Relaxed crystal structures

Fe2PdO6 (P312), relaxed in r2SCAN+U:
{"group": "P312", "cell": {"a": 4.895, "c": 4.334}, "sites": [["Fe", "1a", 0, 0, 0], ["Pd", "1d", "1/3", "2/3", 0.5], ["Fe", "1f", "2/3", "1/3", 0.5], ["O", "6l", 0.3527, 0.0176, 0.7415]]}

FePd2O6 (P3), relaxed in r2SCAN+U:
{"group": "P3", "cell": {"a": 5.015, "c": 8.545}, "sites": [["Fe", "1a", 0, 0, 0], ["Pd", "1a", 0, 0, 0.4953], ["Pd", "1b", "1/3", "2/3", 0.2503], ["Fe", "1c", "2/3", "1/3", 0.2378], ["Pd", "1b", "1/3", "2/3", 0.7454], ["Pd", "1c", "2/3", "1/3", 0.7451], ["O", "3d", 0.9976, 0.6583, 0.1256], ["O", "3d", 0.3492, 0.011, 0.3723], ["O", "3d", 0.0005, 0.6506, 0.6136], ["O", "3d", 0.3406, -0.0005, 0.8701]]}

Fe3Te3O14 (P1), relaxed in r2SCAN+U:
{"group": "P1", "cell": {"a": 5.368, "b": 4.791, "c": 8.862, "alpha": 106.15, "beta": 91.09, "gamma": 90.54}, "sites": [["Fe", "1a", 0, 0, 0], ["Fe", "1a", 0.509, 0.5106, -0.0013], ["Fe", "1a", 0.8146, 0.388, 0.7114], ["Te", "1a", 0.3137, 0.8599, 0.7177], ["Te", "1a", 0.7123, 0.1803, 0.3155], ["Te", "1a", 0.2125, 0.6604, 0.3102], ["O", "1a", 0.2058, 0.4101, 0.1016], ["O", "1a", 0.8169, 0.6278, 0.9224], ["O", "1a", 0.3224, 0.8146, 0.9321], ["O", "1a", 0.7073, 0.2158, 0.1055], ["O", "1a", 0.0149, 0.9435, 0.2323], ["O", "1a", 1.0242, 0.0839, 0.7981], ["O", "1a", 0.5124, 0.22, 0.7947], ["O", "1a", 0.5159, 0.8121, 0.2324], ["O", "1a", 0.6022, 0.6643, 0.6521], ["O", "1a", 0.4065, 0.3747, 0.372], ["O", "1a", 0.9108, 0.53, 0.3758], ["O", "1a", 0.1125, 0.5121, 0.6571], ["O", "1a", 0.7579, 0.1149, 0.5107], ["O", "1a", 0.2568, 0.9301, 0.5102]]}

FePd2O6 (P2), relaxed in r2SCAN+U:
{"group": "P2", "cell": {"a": 5.149, "b": 8.818, "c": 4.266, "beta": 90.84}, "sites": [["Fe", "1a", 0, 0, 0], ["Fe", "1d", 0.5, 0.1546, 0.5], ["Pd", "1b", 0, 0.3212, 0.5], ["Pd", "1d", 0.5, 0.4963, 0.5], ["Pd", "1b", 0, 0.6717, 0.5], ["Pd", "1d", 0.5, 0.8415, 0.5], ["O", "2e", 0.3467, 0.01, 0.7438], ["O", "2e", 0.819, 0.1651, 0.7485], ["O", "2e", 0.3412, 0.3196, 0.7222], ["O", "2e", 0.8387, 0.4965, 0.7323], ["O", "2e", 0.3387, 0.6694, 0.7299], ["O", "2e", 0.831, 0.8347, 0.7498]]}

Fe5Pd2O12 (P-1), relaxed in r2SCAN+U:
{"group": "P-1", "cell": {"a": 8.85, "b": 4.989, "c": 5.558, "alpha": 93.9, "beta": 122.75, "gamma": 90.07}, "sites": [["Fe", "1a", 0, 0, 0], ["Fe", "1g", 0, 0.5, 0.5], ["Fe", "1e", 0.5, 0.5, 0], ["Fe", "2i", 0.2977, 0.5456, 0.3987], ["Pd", "2i", 0.3266, 0.0052, 0.9926], ["O", "2i", 0.0945, 0.3352, 0.2925], ["O", "2i", 0.9166, 0.8345, 0.2043], ["O", "2i", 0.2296, 0.8565, 0.2056], ["O", "2i", 0.4329, 0.3505, 0.2613], ["O", "2i", 0.5706, 0.8496, 0.2173], ["O", "2i", 0.7455, 0.339, 0.2627]]}

Fe7O12 (P-1), relaxed in r2SCAN+U:
{"group": "P-1", "cell": {"a": 8.706, "b": 4.957, "c": 5.453, "alpha": 92.58, "beta": 121.71, "gamma": 90.08}, "sites": [["Fe", "1a", 0, 0, 0], ["Fe", "1g", 0, 0.5, 0.5], ["Fe", "1e", 0.5, 0.5, 0], ["Fe", "2i", 0.2994, 0.5432, 0.4033], ["Fe", "2i", 0.3126, 0.0098, 0.9655], ["O", "2i", 0.089, 0.3273, 0.294], ["O", "2i", 0.9188, 0.8204, 0.2069], ["O", "2i", 0.2283, 0.8543, 0.1972], ["O", "2i", 0.4356, 0.3496, 0.252], ["O", "2i", 0.5595, 0.8175, 0.2027], ["O", "2i", 0.7542, 0.3365, 0.2845]]}

Fe3O5 (Cmcm), relaxed in r2SCAN+U:
{"group": "Cmcm", "cell": {"a": 3.839, "b": 9.563, "c": 9.867}, "sites": [["Fe", "4c", 0, 0.1927, 0.25], ["Fe", "8f", 0, 0.1404, 0.563], ["O", "4c", 0, 0.7664, 0.25], ["O", "8f", 0, 0.0475, 0.114], ["O", "8f", 0, 0.3052, 0.0695]]}
